Relaxed structures: P6/mmm YSi2(10-10) on Fm-3m TiC(100)

5 cells of YSi2(10-10) on 9 of TiC(100), with [2-423] along [011]; the film is strained by +3.2% and +0.9% in the plane and −1.6% along its normal. The learned potential PET-MAD placed the film on the substrate, for up to three pairs of terminations. DFT then relaxed up to 6 Å on each side of the interface, with the rest of the substrate held and the rest of the film rigid, and the same atoms of each slab alone.

The strained slab of P6/mmm YSi2(10-10) alone (40 Si and 20 Y atoms), relaxed in r2SCAN+rVV10:
60
Lattice="9.1767 0 0 0 9.1767 0 0 0 25.92" pbc="T T F"
Si 6.378 0.888 6.684
Si 0.872 2.724 6.684
Si 4.542 4.559 6.684
Si 8.213 6.394 6.684
Si 2.707 8.23 6.685
Y 3.624 1.808 7.803
Y 7.295 3.643 7.802
Y 1.789 5.479 7.803
Y 5.459 7.314 7.803
Y 9.13 9.149 7.803
Si 6.376 0.894 8.933
Si 0.869 2.729 8.933
Si 4.54 4.564 8.933
Si 8.211 6.4 8.933
Si 2.705 8.235 8.933
Si 8.215 1.803 10.104
Si 2.709 3.638 10.104
Si 6.38 5.474 10.104
Si 0.873 7.309 10.104
Si 4.544 9.144 10.104
Y 1.79 0.887 11.298
Y 5.461 2.722 11.298
Y 9.132 4.558 11.298
Y 3.626 6.393 11.298
Y 7.296 8.228 11.298
Si 8.213 1.806 12.396
Si 2.707 3.642 12.396
Si 6.378 5.477 12.396
Si 0.872 7.312 12.396
Si 4.542 9.148 12.396
Si 6.378 0.886 13.53
Si 0.872 2.722 13.53
Si 4.543 4.557 13.53
Si 8.214 6.392 13.53
Si 2.708 8.228 13.53
Y 3.621 1.802 14.641
Y 7.292 3.637 14.641
Y 1.786 5.473 14.641
Y 5.457 7.308 14.641
Y 9.127 9.143 14.641
Si 6.379 0.881 15.834
Si 0.873 2.717 15.834
Si 4.543 4.552 15.834
Si 8.214 6.388 15.834
Si 2.708 8.223 15.834
Si 8.213 1.811 17.004
Si 2.707 3.647 17.004
Si 6.378 5.482 17.004
Si 0.872 7.317 17.004
Si 4.542 9.152 17.004
Y 1.792 0.884 18.198
Y 5.463 2.72 18.198
Y 9.134 4.555 18.198
Y 3.628 6.39 18.198
Y 7.298 8.226 18.198
Si 8.215 1.797 19.274
Si 2.709 3.633 19.274
Si 6.379 5.468 19.274
Si 0.873 7.303 19.274
Si 4.544 9.139 19.274
